Relaxed structures from a DFT study of interstitial H in amorphous In-Ga-Zn oxide (In:Ga:Zn = 3:1:1)

They can include metastable forms and reference structures, such as a clean host or a free molecule. Learned potentials proposed many of the starting structures, and made any amorphous part.

A periodic cell (Ga14HIn42O98Zn14, charge +1), relaxed in HSE06:
169
Lattice="12.9117 0 0 0 12.9117 0 0 0 12.9117" pbc="T T T"
O 2.409 5.46 0.001
O 7.864 2.858 0.074
O 10.612 3.047 0.215
O 11.932 5.376 0.283
O 10.176 7.902 0.32
O 2.155 8.279 0.441
In 12.113 1.685 0.495
H 11.45 4.536 0.481
O 10.906 12.752 0.671
O 4.886 8.797 0.833
O 8.025 12.456 0.778
O 8.985 5.62 0.852
In 6.101 11.273 0.867
Zn 8.589 9.014 1.037
In 3.68 6.908 1.096
O 0.806 0.557 1.184
O 3.842 11.475 1.153
O 12.065 9.615 1.257
In 0.922 5.117 1.42
In 3.942 0.761 1.468
In 7.029 1.477 1.459
Ga 7.128 6.02 1.505
In 12.782 11.611 1.466
O 3.012 2.769 1.715
In 9.2 3.696 1.748
O 5.29 5.792 1.84
In 10.875 6.504 1.809
Zn 0.844 8.64 1.811
O 5.771 0.072 2.27
O 0.11 6.89 2.412
O 7.395 7.702 2.425
O 9.304 10.232 2.381
In 9.541 12.449 2.357
O 8.942 1.687 2.55
O 5.821 2.884 2.552
O 10.832 4.578 2.617
O 2.768 5.846 2.782
O 1.107 10.412 2.837
In 4.132 4.163 2.889
O 7.763 4.795 2.888
In 5.548 8.717 2.866
O 6.448 10.546 2.944
Zn 2.987 11.08 2.907
Zn 11.022 9.716 3.048
In 1.507 2.015 3.134
O 2.884 0.218 3.233
O 12.266 1.789 3.222
O 11.422 11.773 3.18
O 0.784 4.11 3.257
O 3.61 9.239 3.315
O 10.1 7.459 3.462
Zn 8.116 10.269 3.932
Ga 6.667 3.788 3.969
Zn 6.243 12.307 3.988
In 11.789 3.683 4.161
In 1.306 6.074 4.27
In 8.233 7.271 4.32
O 8.3 12.22 4.288
Zn 9.161 2.062 4.443
O 3.175 2.818 4.471
In 12.173 0.131 4.632
O 11.883 9 4.621
O 5.184 4.591 4.768
O 7.298 2.347 4.938
Ga 11.242 7.343 4.928
In 0.741 9.958 4.876
O 12.202 5.809 5.04
O 5.615 8.184 4.997
O 1.148 0.924 5.158
In 3.357 0.81 5.254
O 9.967 3.618 5.335
O 1.721 7.889 5.346
In 3.651 8.803 5.336
O 5.058 12.592 5.423
O 10.427 0.916 5.498
O 7.565 5.757 5.452
O 8.186 9.089 5.461
O 2.56 10.633 5.571
Zn 5.7 6.321 5.747
O 12.688 11.49 5.959
O 12.461 3.085 6.186
In 3.536 4.016 6.23
O 1.663 5.093 6.234
In 9.151 12.393 6.213
O 10.015 7.245 6.292
O 3.948 6.176 6.632
Ga 0.869 1.959 6.663
Ga 7.038 2.125 6.708
In 9.05 5.059 6.679
Zn 6.562 9.044 6.858
O 10.06 10.739 6.886
Zn 10.578 2.467 6.986
In 12.613 5.075 6.982
Ga 9.543 8.933 6.962
O 2.66 2.113 7.052
O 7.609 0.357 7.263
O 5.36 1.732 7.311
In 2.176 7.065 7.395
Ga 2.514 10.636 7.43
O 3.377 8.97 7.54
In 5.441 12.455 7.477
O 8.002 3.375 7.58
O 6.067 7.253 7.664
O 3.301 12.256 7.737
O 10.839 4.429 7.811
In 11.973 10.892 7.809
O 0.166 6.88 7.877
O 5.864 10.495 7.944
O 4.556 4.156 8.116
O 0.372 1.275 8.313
O 8.24 9.049 8.254
O 10.073 1.139 8.363
Ga 4.806 5.987 8.429
O 0.995 10.218 8.368
O 11.001 9.009 8.58
O 8.743 5.74 8.659
In 2.301 0.779 8.857
Ga 5.049 2.595 8.928
O 3.317 6.823 9.248
In 7.418 7.332 9.242
Zn 7.445 4.25 9.299
In 8.103 0.72 9.355
Zn 4.092 8.693 9.421
Ga 10.204 4.721 9.529
In 12.177 7.505 9.63
O 5.97 12.794 9.587
In 11.672 1.041 9.737
O 11.974 11.791 9.666
O 6.135 5.657 9.793
O 3.757 1.79 9.913
O 6.686 2.489 9.901
In 9.528 9.751 9.913
In 6.379 10.754 10.034
O 8.368 11.55 10.197
O 11.351 3.29 10.287
O 5.882 8.738 10.351
O 0.738 6.152 10.545
In 0.831 10.622 10.464
O 2.211 12.378 10.489
O 10.946 6.074 10.574
O 8.7 8.001 10.714
O 2.652 9.272 10.751
O 8.872 4.321 10.857
O 9.377 1.12 11.046
O 12.557 8.9 11.149
In 4.44 0.194 11.158
In 12.611 4.57 11.32
In 2.345 7.139 11.306
O 12.779 0.992 11.511
Zn 5.422 5.555 11.606
O 5.028 11.156 11.716
Zn 6.205 2.682 11.842
Ga 9.358 2.808 11.794
O 10.216 10.368 11.796
O 4.696 3.839 11.888
In 9.152 6.413 11.882
O 4.348 7.111 11.929
Ga 1.395 0.137 12.144
In 9.396 12.209 12.127
Ga 5.995 8.305 12.246
O 2.944 1.113 12.48
Ga 11.366 9.168 12.534
In 2.852 3.301 12.576
O 6.926 6.655 12.562
O 1.144 11.201 12.569
O 5.587 1.049 12.744
In 3.208 10.049 12.677
O 0.712 3.387 12.799
O 7.197 9.687 12.824

A periodic cell (Ga14HIn42O98Zn14, charge -1), relaxed in r2SCAN:
169
Lattice="12.9117 0 0 0 12.9117 0 0 0 12.9117" pbc="T T T"
O 0.578 3.515 0.065
O 2.498 5.439 0.051
O 10.16 7.883 0.196
O 10.484 2.745 0.306
O 12.632 6.354 0.494
In 12.185 1.744 0.619
O 2.148 8.291 0.565
Zn 8.822 9.324 0.556
O 8.071 12.451 0.694
O 11.001 12.68 0.662
O 4.924 8.814 0.871
In 6.092 11.266 0.864
O 8.879 5.686 0.968
In 3.717 6.928 1.131
O 3.835 11.514 1.182
O 0.865 0.539 1.257
O 12.091 9.547 1.294
In 7.096 1.472 1.366
In 4.018 0.846 1.508
In 0.988 5.129 1.548
In 12.781 11.576 1.503
Ga 7.102 5.995 1.604
In 10.888 6.453 1.627
O 2.958 2.803 1.725
In 9.244 3.696 1.693
O 5.263 5.689 1.817
Zn 0.831 8.557 1.959
O 5.848 0.063 2.243
O 9.31 10.243 2.221
In 9.563 12.456 2.312
O 8.938 1.656 2.546
O 5.718 2.769 2.514
O 10.969 4.56 2.489
O 7.273 7.582 2.621
O 2.749 5.886 2.825
In 4.104 4.162 2.901
O 7.753 4.621 2.906
O 1.108 10.45 2.908
O 6.448 10.548 2.919
Zn 2.986 11.11 2.934
In 5.553 8.713 2.956
Zn 10.962 9.64 3.036
O 0.067 7.199 3.133
O 12.25 1.798 3.188
In 1.52 1.986 3.165
O 11.397 11.741 3.212
O 2.956 0.226 3.271
O 10.205 7.518 3.287
O 0.848 4.104 3.377
O 3.606 9.267 3.367
Zn 8.151 10.224 3.793
Ga 6.612 3.642 3.929
Zn 6.265 12.306 3.978
In 11.79 3.715 4.162
O 8.304 12.18 4.228
Zn 9.14 2.063 4.413
In 1.359 6.07 4.428
In 8.423 7.291 4.354
O 3.211 2.785 4.505
In 12.145 0.141 4.629
Ga 11.492 7.329 4.65
O 5.212 4.567 4.766
O 11.708 9.149 4.806
O 7.251 2.214 4.909
In 0.667 9.976 4.935
O 1.147 0.92 5.145
O 12.174 5.694 5.138
O 5.611 8.283 5.126
In 3.373 0.763 5.321
O 9.945 3.61 5.291
O 7.575 5.816 5.447
In 3.645 8.874 5.416
O 8.257 9.167 5.4
O 5.081 12.513 5.431
O 10.386 0.919 5.482
O 1.732 7.933 5.484
O 2.509 10.682 5.624
Zn 5.736 6.35 5.743
O 12.687 11.579 6.036
O 10.072 7.232 6.062
O 12.429 3.035 6.197
In 3.567 3.992 6.242
In 9.118 12.345 6.151
O 1.682 5.046 6.343
In 9.089 5.084 6.623
O 3.964 6.177 6.603
Ga 0.839 1.92 6.679
Ga 7.027 2.1 6.698
Ga 9.652 8.908 6.848
Zn 6.624 9.051 6.841
Zn 10.551 2.435 6.972
O 10.037 10.765 6.963
O 2.629 2.09 7.084
In 12.612 5.023 7.064
O 7.602 0.337 7.25
O 5.331 1.713 7.292
O 7.992 3.377 7.522
In 2.201 7.064 7.454
Ga 2.493 10.669 7.485
In 5.476 12.418 7.5
O 3.374 9.022 7.641
O 6.046 7.254 7.671
O 10.823 4.351 7.841
O 0.173 6.884 7.846
O 3.318 12.283 7.756
In 11.934 11.001 7.88
O 5.964 10.481 7.979
O 4.568 4.152 8.119
O 8.327 8.942 8.158
O 0.324 1.24 8.339
O 10.086 1.124 8.35
Ga 4.811 5.99 8.437
O 0.965 10.3 8.418
O 8.725 5.744 8.59
O 11.055 9.03 8.559
In 2.272 0.79 8.892
Ga 5.05 2.584 8.925
Zn 7.423 4.25 9.244
In 7.416 7.322 9.223
In 8.123 0.696 9.341
O 3.311 6.794 9.281
Ga 10.164 4.752 9.528
Zn 4.053 8.673 9.51
In 12.231 7.527 9.591
O 5.998 12.778 9.62
In 11.628 1.114 9.83
O 6.123 5.646 9.809
O 11.9 11.82 9.798
O 3.755 1.793 9.916
O 6.691 2.479 9.863
In 9.538 9.69 9.887
In 6.406 10.732 10.11
O 8.426 11.509 10.179
O 5.849 8.718 10.347
O 10.867 6.21 10.421
O 11.146 3.307 10.478
In 0.837 10.653 10.512
O 2.221 12.388 10.533
O 0.675 6.1 10.577
O 8.766 4.375 10.821
O 8.602 8.019 10.758
O 2.61 9.249 10.816
O 9.415 1.111 10.996
O 12.604 8.924 11.126
In 4.435 0.207 11.171
In 2.247 7.101 11.412
O 12.836 1.069 11.568
Zn 5.381 5.556 11.627
Ga 9.499 2.865 11.688
O 4.976 11.154 11.724
Zn 6.231 2.741 11.814
O 4.662 3.824 11.824
In 12.278 4.921 11.757
In 9.077 6.355 11.897
O 4.313 7.141 11.936
O 10.146 10.246 11.915
In 9.52 12.224 12.078
Ga 1.407 0.155 12.212
Ga 5.984 8.288 12.245
O 2.945 1.164 12.505
Ga 11.473 9.071 12.544
In 2.786 3.339 12.565
H 10.634 5.059 12.561
O 6.873 6.642 12.59
O 1.146 11.208 12.615
O 5.594 1.078 12.723
O 7.157 9.752 12.681
In 3.193 10.047 12.739
O 7.871 2.892 12.9

A periodic cell (Ga14HIn42O98Zn14, charge -1), relaxed in HSE06:
169
Lattice="12.9117 0 0 0 12.9117 0 0 0 12.9117" pbc="T T T"
O 0.584 3.523 0.03
O 2.499 5.438 0.054
O 10.167 7.882 0.2
O 10.482 2.749 0.302
In 12.184 1.751 0.533
O 12.614 6.322 0.533
O 2.155 8.29 0.573
Zn 8.829 9.325 0.573
O 10.989 12.681 0.639
O 8.073 12.444 0.694
O 4.912 8.784 0.887
In 6.088 11.265 0.866
O 8.866 5.688 0.975
In 3.717 6.916 1.124
O 0.826 0.569 1.239
O 3.842 11.511 1.163
O 12.097 9.575 1.279
In 7.099 1.459 1.354
In 4.034 0.873 1.505
In 1.002 5.115 1.535
In 12.774 11.603 1.494
Ga 7.086 5.987 1.616
In 10.865 6.434 1.633
O 2.94 2.819 1.723
In 9.231 3.688 1.683
O 5.246 5.669 1.804
Zn 0.828 8.576 1.962
O 5.85 0.055 2.226
O 9.32 10.258 2.234
In 9.571 12.464 2.298
O 8.93 1.646 2.542
O 5.677 2.728 2.509
O 10.918 4.557 2.52
O 7.241 7.554 2.663
O 2.744 5.886 2.821
In 4.093 4.167 2.898
O 7.717 4.574 2.874
O 1.098 10.482 2.91
O 6.439 10.547 2.919
Zn 2.98 11.127 2.909
In 5.546 8.723 2.967
Zn 10.983 9.662 3.022
O 2.951 0.261 3.239
In 1.501 2.001 3.155
O 0.075 7.228 3.154
O 11.403 11.783 3.2
O 12.262 1.811 3.253
O 10.208 7.518 3.282
O 0.828 4.121 3.356
O 3.616 9.304 3.382
Zn 8.143 10.238 3.789
Ga 6.587 3.601 3.908
Zn 6.26 12.315 3.975
In 11.79 3.727 4.169
O 8.3 12.182 4.236
Zn 9.145 2.054 4.415
In 1.355 6.077 4.417
In 8.442 7.305 4.362
O 3.189 2.814 4.496
In 12.144 0.156 4.645
Ga 11.506 7.349 4.636
O 5.215 4.55 4.753
O 11.728 9.168 4.781
O 7.255 2.211 4.912
In 0.662 10.013 4.931
O 12.175 5.709 5.136
O 5.575 8.278 5.131
O 1.161 0.911 5.15
In 3.377 0.808 5.275
O 9.957 3.6 5.303
O 7.602 5.834 5.448
In 3.624 8.882 5.412
O 8.239 9.168 5.396
O 5.06 12.549 5.425
O 10.378 0.904 5.498
O 1.748 7.915 5.491
Zn 5.745 6.342 5.732
O 2.487 10.666 5.656
O 10.086 7.266 6.05
O 12.662 11.584 6.043
In 9.119 12.328 6.146
O 12.453 3.045 6.208
In 3.566 3.999 6.241
O 1.683 5.05 6.322
In 9.081 5.062 6.624
O 3.978 6.145 6.613
Ga 0.867 1.928 6.673
Ga 7.044 2.087 6.7
Ga 9.628 8.914 6.841
Zn 6.602 9.035 6.846
Zn 10.568 2.439 6.976
O 10.039 10.757 6.959
O 2.662 2.069 7.061
In 12.614 5.037 7.051
O 7.627 0.331 7.255
O 5.359 1.697 7.302
In 2.218 7.047 7.445
O 7.989 3.376 7.516
Ga 2.496 10.643 7.512
In 5.466 12.424 7.493
O 3.377 9.003 7.647
O 6.049 7.241 7.678
O 10.835 4.37 7.838
O 3.338 12.234 7.819
O 0.207 6.857 7.886
In 11.932 10.977 7.887
O 5.981 10.5 7.96
O 4.571 4.131 8.115
O 8.328 8.926 8.166
O 0.368 1.275 8.346
O 10.098 1.15 8.378
Ga 4.813 5.97 8.435
O 0.961 10.293 8.434
O 8.729 5.731 8.582
O 11.052 9.04 8.594
In 2.292 0.77 8.886
Ga 5.059 2.568 8.923
Zn 7.434 4.239 9.249
In 7.421 7.3 9.215
In 8.128 0.681 9.344
O 3.315 6.775 9.272
Ga 10.176 4.755 9.527
Zn 4.05 8.642 9.53
In 12.239 7.536 9.6
O 6.009 12.777 9.614
In 11.659 1.115 9.803
O 6.127 5.638 9.803
O 11.934 11.842 9.772
O 3.77 1.766 9.907
O 6.695 2.474 9.862
In 9.514 9.662 9.897
In 6.392 10.736 10.084
O 8.416 11.485 10.179
O 10.879 6.212 10.412
O 5.854 8.732 10.36
O 11.145 3.305 10.482
In 0.837 10.664 10.518
O 2.226 12.391 10.54
O 0.67 6.138 10.621
O 8.777 4.377 10.822
O 8.593 7.987 10.754
O 2.61 9.25 10.836
O 9.384 1.1 11.005
O 12.596 8.943 11.126
In 4.443 0.203 11.176
In 2.246 7.115 11.431
O 12.853 1.067 11.536
Zn 5.374 5.562 11.618
Ga 9.503 2.859 11.678
O 4.994 11.162 11.721
Zn 6.228 2.738 11.811
O 4.657 3.825 11.826
In 12.275 4.939 11.761
In 9.077 6.347 11.908
O 4.303 7.145 11.931
O 10.131 10.244 11.909
In 9.503 12.217 12.074
Ga 1.421 0.16 12.205
Ga 5.986 8.286 12.257
O 2.951 1.171 12.512
Ga 11.466 9.082 12.542
In 2.793 3.343 12.568
H 10.623 5.062 12.551
O 6.862 6.639 12.603
O 1.146 11.225 12.617
O 5.589 1.082 12.724
O 7.146 9.734 12.733
In 3.197 10.04 12.742
O 7.872 2.881 12.905

A periodic cell (Ga14HIn42O98Zn14, charge -1), relaxed in r2SCAN:
169
Lattice="12.9117 0 0 0 12.9117 0 0 0 12.9117" pbc="T T T"
O 2.483 5.427 0.049
O 10.626 3.12 0.13
O 12.304 5.914 0.266
O 10.142 8.042 0.329
O 2.146 8.226 0.363
In 12.073 1.719 0.545
O 9.065 5.679 0.725
O 4.962 9.047 0.768
In 6.061 11.219 0.925
O 7.963 12.506 0.857
O 10.88 12.765 0.987
Zn 8.636 9.21 1.051
O 0.829 0.567 1.227
In 3.629 6.958 1.306
O 12.081 9.611 1.313
O 3.81 11.443 1.319
In 6.936 1.575 1.393
In 0.905 5.08 1.448
In 3.854 0.692 1.462
Ga 7.267 6.185 1.456
In 9.229 3.752 1.612
O 2.979 2.676 1.726
In 10.922 6.465 1.67
Zn 0.832 8.491 1.717
In 12.87 11.596 1.685
O 5.49 6.317 2.043
O 5.729 0.137 2.271
O 7.679 7.866 2.35
O 8.78 1.851 2.454
O 5.866 3.105 2.495
O 9.384 10.399 2.509
O 1.357 10.215 2.645
In 9.384 12.605 2.561
O 10.789 4.64 2.654
O 0.246 6.888 2.664
O 12.053 2.022 2.833
O 7.835 4.918 2.785
O 2.78 5.57 2.769
In 5.641 8.51 2.805
In 4.065 3.954 3.043
Zn 10.945 9.426 3.001
O 6.344 10.486 2.984
In 1.436 1.9 3.123
O 3.596 8.327 3.14
Zn 3.1 11.078 3.142
H 11.477 1.335 3.232
O 2.847 0.189 3.292
O 0.753 3.987 3.324
O 10.246 7.476 3.379
Ga 6.735 4.01 3.963
Zn 8.035 10.345 4.003
Zn 6.171 12.353 3.993
In 11.723 3.743 4.208
O 10.371 0.583 4.335
In 1.374 5.909 4.308
In 8.346 7.32 4.299
Zn 9.053 2.101 4.357
O 8.108 12.258 4.403
O 3.147 2.703 4.535
O 11.927 8.998 4.623
In 1.012 9.51 4.576
In 12.339 12.273 4.604
O 5.15 4.574 4.848
O 7.235 2.457 4.883
Ga 11.351 7.29 4.902
O 0.936 0.845 4.979
O 5.826 8.17 4.984
O 12.229 5.717 5.137
O 2.976 10.393 5.053
O 7.588 5.681 5.278
In 3.779 8.431 5.301
In 3.151 0.675 5.384
O 9.901 3.531 5.375
O 1.723 7.702 5.366
O 8.251 9.106 5.436
O 5.012 12.664 5.413
Zn 5.767 6.286 5.733
O 0.583 10.908 6.072
O 12.362 3.011 6.209
O 9.974 7.235 6.159
In 9.469 12.667 6.188
In 3.47 3.78 6.316
O 1.756 5.039 6.343
O 11.781 0.071 6.547
O 10.221 10.762 6.51
Ga 6.962 2.165 6.65
O 3.977 6.456 6.568
Ga 0.331 1.464 6.674
In 9.026 5.143 6.661
Zn 6.637 9.122 6.804
Ga 9.636 9.012 6.907
O 2.289 1.965 6.999
Zn 10.515 2.634 7.067
In 12.707 4.939 7.074
Ga 2.217 10.68 7.08
O 7.594 0.405 7.167
O 5.242 1.826 7.256
O 3.112 12.289 7.399
In 5.379 12.402 7.417
O 7.84 3.521 7.514
In 2.139 7.061 7.467
O 3.098 9.06 7.458
O 6.188 7.278 7.598
In 12.003 11.051 7.679
O 10.814 4.5 7.826
O 0.116 6.848 7.851
O 5.691 10.408 7.995
O 4.461 4.261 8.122
O 9.889 1.279 8.236
O 8.283 9.266 8.16
Ga 4.851 6.111 8.382
O 11.033 9.032 8.426
O 0.948 10.542 8.545
O 0.233 1.299 8.559
O 8.746 5.88 8.613
In 2.225 0.767 8.795
Ga 5.006 2.663 8.911
O 3.383 6.929 9.249
In 7.487 7.53 9.215
In 8.007 0.739 9.31
Zn 7.396 4.345 9.26
Zn 4.058 8.888 9.262
Ga 10.138 4.829 9.529
O 11.172 11.759 9.469
O 5.845 12.799 9.493
In 12.161 7.552 9.608
In 11.437 0.968 9.767
O 3.688 1.832 9.843
O 6.653 2.515 9.839
O 6.144 5.77 9.768
In 9.729 10.102 9.826
In 6.361 10.79 10.101
O 5.868 8.764 10.333
O 8.267 11.681 10.267
O 11.176 3.355 10.365
O 0.735 6.148 10.511
O 2.207 12.41 10.486
O 10.908 6.153 10.592
O 8.852 8.249 10.595
In 1.05 10.502 10.567
O 8.763 4.418 10.784
O 2.765 9.259 10.783
O 9.435 1.147 10.991
In 4.376 0.257 11.127
O 12.508 8.99 11.119
In 2.399 7.056 11.348
In 12.427 4.689 11.524
O 12.591 0.812 11.573
Ga 9.444 2.911 11.648
Zn 5.424 5.615 11.573
Zn 6.227 2.764 11.788
O 4.687 3.884 11.791
In 9.135 6.646 11.823
O 4.985 11.245 11.763
O 10.236 10.52 11.878
Ga 1.32 0.138 12.144
O 4.387 7.125 12.08
Ga 5.985 8.375 12.233
In 9.385 12.321 12.263
O 2.871 1.131 12.454
O 6.991 6.754 12.495
In 2.851 3.321 12.589
Ga 11.363 9.267 12.551
O 1.177 11.197 12.617
O 5.512 1.155 12.705
O 7.268 9.774 12.75
O 0.658 3.374 12.84
In 3.232 10.041 12.779
O 7.882 2.871 12.851

A periodic cell (Ga14HIn42O98Zn14, charge -1), relaxed in HSE06:
169
Lattice="12.9117 0 0 0 12.9117 0 0 0 12.9117" pbc="T T T"
O 10.562 3.06 0.119
O 2.467 5.432 0.09
O 12.293 5.878 0.285
O 10.168 8.047 0.325
O 2.166 8.234 0.382
In 12.061 1.719 0.527
O 9.073 5.681 0.705
O 4.973 9.067 0.754
O 7.946 12.504 0.844
In 6.051 11.206 0.914
Zn 8.64 9.195 1.049
O 10.871 12.758 0.968
O 0.804 0.562 1.223
In 3.618 6.939 1.323
O 12.094 9.631 1.298
O 3.789 11.44 1.322
In 6.894 1.581 1.405
Ga 7.27 6.199 1.444
In 3.831 0.674 1.462
In 0.894 5.076 1.47
In 9.226 3.765 1.627
In 10.915 6.45 1.662
Zn 0.845 8.504 1.732
In 12.856 11.608 1.71
O 2.967 2.651 1.755
O 5.497 6.365 2.022
O 5.706 0.127 2.257
O 8.749 1.86 2.419
O 7.687 7.863 2.367
O 5.829 3.096 2.508
O 9.391 10.398 2.49
In 9.363 12.602 2.508
O 10.779 4.638 2.665
O 0.267 6.879 2.658
O 1.327 10.217 2.682
O 12.052 2.025 2.839
O 7.807 4.908 2.758
O 2.794 5.554 2.802
In 5.633 8.496 2.797
Zn 10.957 9.428 2.977
O 6.315 10.47 2.964
In 1.417 1.892 3.127
In 4.04 3.924 3.078
O 3.598 8.318 3.134
Zn 3.065 11.081 3.145
H 11.466 1.337 3.214
O 2.831 0.199 3.304
O 0.751 3.982 3.333
O 10.258 7.468 3.363
Ga 6.72 4 3.949
Zn 8.016 10.309 3.946
Zn 6.132 12.324 3.979
O 10.337 0.548 4.243
In 11.73 3.752 4.216
Zn 9.063 2.11 4.317
In 1.377 5.925 4.309
In 8.373 7.322 4.299
O 8.076 12.221 4.352
O 3.141 2.704 4.569
O 11.934 8.992 4.598
In 0.992 9.537 4.618
In 12.329 12.296 4.604
O 5.157 4.58 4.84
O 7.25 2.46 4.867
Ga 11.354 7.294 4.886
O 0.933 0.846 5.002
O 5.791 8.184 4.993
O 12.237 5.728 5.128
O 2.947 10.384 5.068
O 7.619 5.7 5.273
In 3.757 8.437 5.287
In 3.156 0.687 5.39
O 9.922 3.497 5.372
O 1.719 7.715 5.37
O 8.251 9.101 5.409
O 4.999 12.651 5.422
Zn 5.773 6.292 5.723
In 9.43 12.564 6.029
O 9.991 7.248 6.149
O 0.554 10.945 6.1
O 12.388 3.035 6.229
In 3.439 3.804 6.327
O 1.744 5.055 6.336
O 11.657 0.12 6.502
O 10.238 10.731 6.491
Ga 7.015 2.149 6.634
O 3.974 6.448 6.576
Ga 0.344 1.485 6.673
In 9.01 5.143 6.689
Zn 6.645 9.101 6.803
Ga 9.651 8.999 6.906
O 2.309 1.97 7.011
O 7.751 0.433 7.146
Zn 10.531 2.633 7.071
In 12.698 4.971 7.068
Ga 2.184 10.688 7.112
O 5.319 1.758 7.261
O 3.111 12.282 7.403
In 5.357 12.391 7.424
O 7.798 3.554 7.484
In 2.154 7.066 7.473
O 3.063 9.069 7.484
O 6.194 7.253 7.607
In 11.971 11.138 7.7
O 10.807 4.549 7.786
O 0.149 6.841 7.892
O 5.716 10.418 7.98
O 4.481 4.224 8.097
O 8.29 9.228 8.14
Ga 4.862 6.08 8.38
O 11.032 9.05 8.447
O 0.25 1.156 8.51
O 9.908 1.538 8.466
O 0.912 10.611 8.57
O 8.761 5.854 8.652
In 2.245 0.751 8.795
Ga 5.042 2.625 8.881
O 3.402 6.911 9.246
In 7.504 7.502 9.207
In 8.074 0.734 9.307
Zn 7.439 4.326 9.272
Zn 4.065 8.856 9.276
O 11.074 11.837 9.43
Ga 10.234 4.765 9.546
O 5.862 12.79 9.476
In 12.155 7.572 9.614
In 11.47 1.049 9.797
O 3.722 1.802 9.818
O 6.661 2.503 9.845
O 6.149 5.741 9.769
In 9.72 10.11 9.812
In 6.357 10.794 10.085
O 11.456 3.434 10.265
O 5.873 8.774 10.334
O 8.256 11.666 10.255
O 2.236 12.415 10.496
O 0.754 6.222 10.55
O 10.908 6.171 10.589
O 8.834 8.255 10.59
In 1.084 10.499 10.575
O 8.852 4.301 10.74
O 2.777 9.258 10.798
In 4.372 0.246 11.125
O 9.389 1.122 11.071
O 12.519 9.014 11.111
In 2.417 7.079 11.374
In 12.505 4.724 11.514
O 12.611 0.824 11.571
Zn 5.411 5.616 11.563
Zn 6.143 2.741 11.768
Ga 9.275 2.839 11.751
O 4.639 3.899 11.826
In 9.173 6.675 11.818
O 4.995 11.252 11.761
O 10.244 10.516 11.853
O 4.388 7.123 12.096
Ga 1.328 0.133 12.151
Ga 5.998 8.378 12.231
In 9.37 12.287 12.262
O 2.867 1.138 12.461
O 7.01 6.762 12.49
Ga 11.378 9.285 12.541
In 2.833 3.322 12.638
O 1.192 11.198 12.609
O 5.49 1.141 12.71
O 7.274 9.774 12.762
In 3.243 10.037 12.788
O 7.77 2.927 12.892
O 0.66 3.38 12.875
